Relaxed structures: SnTaNbO6

Biaxial strain was applied to SnTaNbO6 in the (001) plane. Positive strain is tensile. Indices refer to the conventional cell of the ordered crystal (Cm). The atoms and the rest of the lattice relaxed, so that the only stress is the imposed one.

SnTaNbO6 (Cm), relaxed in OFR2 (VASP):
{"group": "Cm", "cell": {"a": 9.956, "b": 3.838, "c": 7.474, "beta": 114.51}, "sites": [["Nb", "2a", 0.1763, 0, 0.6008], ["O", "2a", 0.0049, 0, 0.6391], ["O", "2a", 0.1581, 0.5, 0.1155], ["O", "2a", 0.1986, 0.5, 0.54], ["O", "2a", 0.2979, 0, 0.41], ["O", "2a", 0.3144, 0, 0.85], ["O", "2a", 0.4792, 0.5, 0.2825], ["Sn", "2a", 0.001, 0, 0.9943], ["Ta", "2a", 0.3208, 0.5, 0.3573]]}

SnTaNbO6 (Cm), relaxed in LDA (SIESTA):
{"group": "Cm", "cell": {"a": 9.887, "b": 3.812, "c": 7.339, "beta": 114.94}, "sites": [["Nb", "2a", 0.328, 0.5, 0.4024], ["O", "2a", 0.017, 0, 0.705], ["O", "2a", 0.1806, 0.5, 0.1492], ["O", "2a", 0.2042, 0.5, 0.5902], ["O", "2a", 0.3021, 0, 0.4596], ["O", "2a", 0.3366, 0, 0.8936], ["O", "2a", 0.4959, 0.5, 0.3505], ["Sn", "2a", 0.0032, 0, 0.0173], ["Ta", "2a", 0.1811, 0, 0.6427]]}

SnTaNbO6 (Cm), -1% biaxial strain in the (001) plane, relaxed in HSE06 (our DFT code) (doubtful: two programs disagree under PBEsol):
{"group": "Cm", "cell": {"a": 9.85, "b": 3.8, "c": 7.79, "beta": 112.22}, "sites": [["Nb", "2a", 0.1837, 0, 0.6061], ["O", "2a", 0.0016, 0, 0.6148], ["O", "2a", 0.1558, 0.5, 0.141], ["O", "2a", 0.2009, 0.5, 0.5399], ["O", "2a", 0.2998, 0, 0.4116], ["O", "2a", 0.3019, 0, 0.84], ["O", "2a", 0.4696, 0.5, 0.2634], ["Sn", "2a", 0.014, 0, 0.0138], ["Ta", "2a", 0.324, 0.5, 0.3589]]}

SnTaNbO6 (Cm), -1% biaxial strain in the (001) plane, relaxed in PBEsol (our DFT code) (doubtful: two programs disagree under PBEsol):
{"group": "Cm", "cell": {"a": 9.878, "b": 3.801, "c": 7.507, "beta": 114.13}, "sites": [["Nb", "2a", 0.1754, 0, 0.6009], ["O", "2a", 0.0033, 0, 0.6398], ["O", "2a", 0.1605, 0.5, 0.116], ["O", "2a", 0.1972, 0.5, 0.5388], ["O", "2a", 0.2981, 0, 0.4111], ["O", "2a", 0.3145, 0, 0.8476], ["O", "2a", 0.481, 0.5, 0.2856], ["Sn", "2a", 0.0005, 0, 0.9929], ["Ta", "2a", 0.3208, 0.5, 0.3568]]}

SnTaNbO6 (Cm), -1% biaxial strain in the (001) plane, relaxed in r2SCAN (our DFT code) (doubtful: two programs disagree under PBEsol):
{"group": "Cm", "cell": {"a": 9.838, "b": 3.8, "c": 7.706, "beta": 112.47}, "sites": [["Nb", "2a", 0.1826, 0, 0.6072], ["O", "2a", 0.0006, 0, 0.6198], ["O", "2a", 0.1556, 0.5, 0.1347], ["O", "2a", 0.1997, 0.5, 0.5397], ["O", "2a", 0.3004, 0, 0.4105], ["O", "2a", 0.3037, 0, 0.8469], ["O", "2a", 0.4734, 0.5, 0.2661], ["Sn", "2a", 0.0115, 0, 0.0079], ["Ta", "2a", 0.3237, 0.5, 0.3567]]}

SnTaNbO6 (Cm), -1% biaxial strain in the (001) plane, relaxed in LDA (SIESTA):
{"group": "Cm", "cell": {"a": 9.79, "b": 3.774, "c": 7.374, "beta": 114.21}, "sites": [["Nb", "2a", 0.1719, 0, 0.5996], ["O", "2a", 0.0011, 0, 0.648], ["O", "2a", 0.1652, 0.5, 0.1066], ["O", "2a", 0.1965, 0.5, 0.5389], ["O", "2a", 0.297, 0, 0.4113], ["O", "2a", 0.3174, 0, 0.8509], ["O", "2a", 0.4859, 0.5, 0.296], ["Sn", "2a", 0.4971, 0.5, 0.9826], ["Ta", "2a", 0.3192, 0.5, 0.3556]]}

SnTaNbO6 (Cm), -0.5% biaxial strain in the (001) plane, relaxed in HSE06 (our DFT code) (doubtful: two programs disagree under PBEsol):
{"group": "Cm", "cell": {"a": 9.899, "b": 3.82, "c": 7.761, "beta": 112.68}, "sites": [["Nb", "2a", 0.3169, 0.5, 0.3956], ["O", "2a", 0.0309, 0, 0.7351], ["O", "2a", 0.1962, 0.5, 0.1607], ["O", "2a", 0.2005, 0.5, 0.5888], ["O", "2a", 0.2987, 0, 0.46], ["O", "2a", 0.3446, 0, 0.86], ["O", "2a", 0.497, 0.5, 0.3832], ["Sn", "2a", 0.4875, 0.5, 0.9867], ["Ta", "2a", 0.1764, 0, 0.6404]]}

SnTaNbO6 (Cm), -0.5% biaxial strain in the (001) plane, relaxed in PBEsol (our DFT code) (doubtful: two programs disagree under PBEsol):
{"group": "Cm", "cell": {"a": 9.928, "b": 3.821, "c": 7.484, "beta": 114.53}, "sites": [["Nb", "2a", 0.3249, 0.5, 0.4003], ["O", "2a", 0.0202, 0, 0.7139], ["O", "2a", 0.1842, 0.5, 0.1527], ["O", "2a", 0.2024, 0.5, 0.5896], ["O", "2a", 0.3021, 0, 0.4605], ["O", "2a", 0.3401, 0, 0.8847], ["O", "2a", 0.4951, 0.5, 0.3587], ["Sn", "2a", 0.0001, 0, 0.0077], ["Ta", "2a", 0.1795, 0, 0.6424]]}

SnTaNbO6 (Cm), -0.5% biaxial strain in the (001) plane, relaxed in r2SCAN (our DFT code) (doubtful: two programs disagree under PBEsol):
{"group": "Cm", "cell": {"a": 9.887, "b": 3.819, "c": 7.674, "beta": 112.95}, "sites": [["Nb", "2a", 0.1819, 0, 0.6055], ["O", "2a", 0.002, 0, 0.6218], ["O", "2a", 0.1553, 0.5, 0.1333], ["O", "2a", 0.2002, 0.5, 0.54], ["O", "2a", 0.3, 0, 0.41], ["O", "2a", 0.3057, 0, 0.8463], ["O", "2a", 0.473, 0.5, 0.2679], ["Sn", "2a", 0.0099, 0, 0.0073], ["Ta", "2a", 0.3232, 0.5, 0.3574]]}

SnTaNbO6 (Cm), -0.5% biaxial strain in the (001) plane, relaxed in LDA (SIESTA):
{"group": "Cm", "cell": {"a": 9.839, "b": 3.793, "c": 7.358, "beta": 114.59}, "sites": [["Nb", "2a", 0.1719, 0, 0.5986], ["O", "2a", 0.0025, 0, 0.6487], ["O", "2a", 0.1643, 0.5, 0.1064], ["O", "2a", 0.1972, 0.5, 0.5397], ["O", "2a", 0.2963, 0, 0.4105], ["O", "2a", 0.3185, 0, 0.8508], ["O", "2a", 0.4844, 0.5, 0.2955], ["Sn", "2a", 0.497, 0.5, 0.9828], ["Ta", "2a", 0.3191, 0.5, 0.3565]]}

SnTaNbO6 (Cm), +0.5% biaxial strain in the (001) plane, relaxed in HSE06 (our DFT code) (doubtful: two programs disagree under PBEsol):
{"group": "Cm", "cell": {"a": 9.998, "b": 3.858, "c": 7.688, "beta": 113.73}, "sites": [["Nb", "2a", 0.1811, 0, 0.6006], ["O", "2a", 0.0058, 0, 0.6222], ["O", "2a", 0.1554, 0.5, 0.136], ["O", "2a", 0.2016, 0.5, 0.5397], ["O", "2a", 0.2988, 0, 0.4102], ["O", "2a", 0.3075, 0, 0.8383], ["O", "2a", 0.4695, 0.5, 0.2698], ["Sn", "2a", 0.0089, 0, 0.0116], ["Ta", "2a", 0.3227, 0.5, 0.361]]}

SnTaNbO6 (Cm), +0.5% biaxial strain in the (001) plane, relaxed in PBEsol (our DFT code) (doubtful: two programs disagree under PBEsol):
{"group": "Cm", "cell": {"a": 10.027, "b": 3.859, "c": 7.446, "beta": 115.28}, "sites": [["Nb", "2a", 0.3254, 0.5, 0.4025], ["O", "2a", 0.0227, 0, 0.7137], ["O", "2a", 0.1817, 0.5, 0.1532], ["O", "2a", 0.2034, 0.5, 0.5907], ["O", "2a", 0.3009, 0, 0.4593], ["O", "2a", 0.3412, 0, 0.8858], ["O", "2a", 0.492, 0.5, 0.3558], ["Sn", "2a", 0.0011, 0, 0.0087], ["Ta", "2a", 0.1802, 0, 0.6409]]}

SnTaNbO6 (Cm), +0.5% biaxial strain in the (001) plane, relaxed in r2SCAN (our DFT code) (doubtful: two programs disagree under PBEsol):
{"group": "Cm", "cell": {"a": 9.986, "b": 3.858, "c": 7.613, "beta": 113.9}, "sites": [["Nb", "2a", 0.1806, 0, 0.6022], ["O", "2a", 0.005, 0, 0.6262], ["O", "2a", 0.1547, 0.5, 0.1303], ["O", "2a", 0.2013, 0.5, 0.5405], ["O", "2a", 0.2992, 0, 0.4089], ["O", "2a", 0.3093, 0, 0.8457], ["O", "2a", 0.4722, 0.5, 0.2712], ["Sn", "2a", 0.0067, 0, 0.0058], ["Ta", "2a", 0.3223, 0.5, 0.3586]]}

SnTaNbO6 (Cm), +0.5% biaxial strain in the (001) plane, relaxed in LDA (SIESTA):
{"group": "Cm", "cell": {"a": 9.938, "b": 3.831, "c": 7.329, "beta": 115.32}, "sites": [["Nb", "2a", 0.1721, 0, 0.5967], ["O", "2a", 0.0056, 0, 0.6503], ["O", "2a", 0.1624, 0.5, 0.1063], ["O", "2a", 0.1986, 0.5, 0.541], ["O", "2a", 0.2952, 0, 0.4092], ["O", "2a", 0.3206, 0, 0.8504], ["O", "2a", 0.4814, 0.5, 0.2945], ["Sn", "2a", 0.4967, 0.5, 0.9828], ["Ta", "2a", 0.3187, 0.5, 0.3583]]}

SnTaNbO6 (Cm), +1% biaxial strain in the (001) plane, relaxed in HSE06 (our DFT code) (doubtful: two programs disagree under PBEsol):
{"group": "Cm", "cell": {"a": 10.047, "b": 3.877, "c": 7.659, "beta": 114.19}, "sites": [["Nb", "2a", 0.1805, 0, 0.5991], ["O", "2a", 0.0073, 0, 0.6243], ["O", "2a", 0.1552, 0.5, 0.1346], ["O", "2a", 0.202, 0.5, 0.5398], ["O", "2a", 0.2984, 0, 0.4098], ["O", "2a", 0.3092, 0, 0.8381], ["O", "2a", 0.4691, 0.5, 0.2712], ["Sn", "2a", 0.0074, 0, 0.0108], ["Ta", "2a", 0.3222, 0.5, 0.3617]]}

SnTaNbO6 (Cm), +1% biaxial strain in the (001) plane, relaxed in PBEsol (our DFT code) (doubtful: two programs disagree under PBEsol):
{"group": "Cm", "cell": {"a": 10.077, "b": 3.878, "c": 7.428, "beta": 115.64}, "sites": [["Nb", "2a", 0.1745, 0, 0.5966], ["O", "2a", 0.0095, 0, 0.6454], ["O", "2a", 0.1581, 0.5, 0.1138], ["O", "2a", 0.1997, 0.5, 0.5413], ["O", "2a", 0.2962, 0, 0.4089], ["O", "2a", 0.3194, 0, 0.8467], ["O", "2a", 0.4759, 0.5, 0.2861], ["Sn", "2a", 0.4985, 0.5, 0.9909], ["Ta", "2a", 0.3195, 0.5, 0.3598]]}

SnTaNbO6 (Cm), +1% biaxial strain in the (001) plane, relaxed in r2SCAN (our DFT code) (doubtful: two programs disagree under PBEsol):
{"group": "Cm", "cell": {"a": 10.035, "b": 3.877, "c": 7.585, "beta": 114.33}, "sites": [["Nb", "2a", 0.32, 0.5, 0.3992], ["O", "2a", 0.0284, 0, 0.7276], ["O", "2a", 0.189, 0.5, 0.1545], ["O", "2a", 0.2012, 0.5, 0.5915], ["O", "2a", 0.2983, 0, 0.4592], ["O", "2a", 0.3455, 0, 0.8711], ["O", "2a", 0.4935, 0.5, 0.3718], ["Sn", "2a", 0.4946, 0.5, 0.9949], ["Ta", "2a", 0.1782, 0, 0.6407]]}

SnTaNbO6 (Cm), +1% biaxial strain in the (001) plane, relaxed in OFR2 (VASP):
{"group": "Cm", "cell": {"a": 10.056, "b": 3.876, "c": 7.432, "beta": 115.28}, "sites": [["Nb", "2a", 0.3242, 0.5, 0.4013], ["O", "2a", 0.0233, 0, 0.7168], ["O", "2a", 0.1827, 0.5, 0.1504], ["O", "2a", 0.2032, 0.5, 0.5912], ["O", "2a", 0.3001, 0, 0.4587], ["O", "2a", 0.3428, 0, 0.8863], ["O", "2a", 0.4919, 0.5, 0.3576], ["Sn", "2a", 0.0003, 0, 0.0069], ["Ta", "2a", 0.1801, 0, 0.6414]]}

SnTaNbO6 (Cm), +1% biaxial strain in the (001) plane, relaxed in LDA (SIESTA):
{"group": "Cm", "cell": {"a": 9.987, "b": 3.85, "c": 7.313, "beta": 115.66}, "sites": [["Nb", "2a", 0.172, 0, 0.5959], ["O", "2a", 0.0071, 0, 0.6513], ["O", "2a", 0.1616, 0.5, 0.1062], ["O", "2a", 0.1992, 0.5, 0.5417], ["O", "2a", 0.2948, 0, 0.4086], ["O", "2a", 0.3215, 0, 0.8503], ["O", "2a", 0.4799, 0.5, 0.294], ["Sn", "2a", 0.4967, 0.5, 0.9825], ["Ta", "2a", 0.3185, 0.5, 0.359]]}

SnTaNbO6 (Cm), +1% biaxial strain in the (001) plane, other dimensions held, relaxed in HSE06 (our DFT code) (doubtful: two programs disagree under PBEsol):
{"group": "Cm", "cell": {"a": 10.048, "b": 3.877, "c": 7.721, "beta": 113.55}, "sites": [["Nb", "2a", 0.3179, 0.5, 0.3996], ["O", "2a", 0.0335, 0, 0.7335], ["O", "2a", 0.1935, 0.5, 0.1636], ["O", "2a", 0.2012, 0.5, 0.5899], ["O", "2a", 0.2972, 0, 0.4597], ["O", "2a", 0.3452, 0, 0.86], ["O", "2a", 0.4936, 0.5, 0.381], ["Sn", "2a", 0.4893, 0.5, 0.985], ["Ta", "2a", 0.1773, 0, 0.6381]]}

SnTaNbO6 (Cm), +1% biaxial strain in the (001) plane, other dimensions held, relaxed in PBEsol (our DFT code) (doubtful: two programs disagree under PBEsol):
{"group": "Cm", "cell": {"a": 10.077, "b": 3.878, "c": 7.477, "beta": 115.13}, "sites": [["Nb", "2a", 0.3248, 0.5, 0.4033], ["O", "2a", 0.0246, 0, 0.716], ["O", "2a", 0.1826, 0.5, 0.1559], ["O", "2a", 0.2031, 0.5, 0.5907], ["O", "2a", 0.3006, 0, 0.4596], ["O", "2a", 0.3419, 0, 0.8815], ["O", "2a", 0.4915, 0.5, 0.3586], ["Sn", "2a", 0, 0, 0.0052], ["Ta", "2a", 0.1798, 0, 0.6396]]}

SnTaNbO6 (Cm), +1% biaxial strain in the (001) plane, other dimensions held, relaxed in r2SCAN (our DFT code) (doubtful: two programs disagree under PBEsol):
{"group": "Cm", "cell": {"a": 10.036, "b": 3.877, "c": 7.654, "beta": 113.61}, "sites": [["Nb", "2a", 0.319, 0.5, 0.3986], ["O", "2a", 0.03, 0, 0.7311], ["O", "2a", 0.1924, 0.5, 0.1576], ["O", "2a", 0.2008, 0.5, 0.5913], ["O", "2a", 0.2982, 0, 0.4597], ["O", "2a", 0.3454, 0, 0.8653], ["O", "2a", 0.4948, 0.5, 0.3769], ["Sn", "2a", 0.4907, 0.5, 0.9899], ["Ta", "2a", 0.1774, 0, 0.6401]]}

SnTaNbO6 (Cm), +1% biaxial strain in the (001) plane, other dimensions held, relaxed in LDA (SIESTA):
{"group": "Cm", "cell": {"a": 9.987, "b": 3.85, "c": 7.357, "beta": 115.16}, "sites": [["Nb", "2a", 0.1719, 0, 0.5954], ["O", "2a", 0.0063, 0, 0.6492], ["O", "2a", 0.1622, 0.5, 0.1104], ["O", "2a", 0.1983, 0.5, 0.5404], ["O", "2a", 0.2956, 0, 0.4094], ["O", "2a", 0.3203, 0, 0.8468], ["O", "2a", 0.4803, 0.5, 0.2939], ["Sn", "2a", 0.4973, 0.5, 0.9842], ["Ta", "2a", 0.3191, 0.5, 0.3597]]}
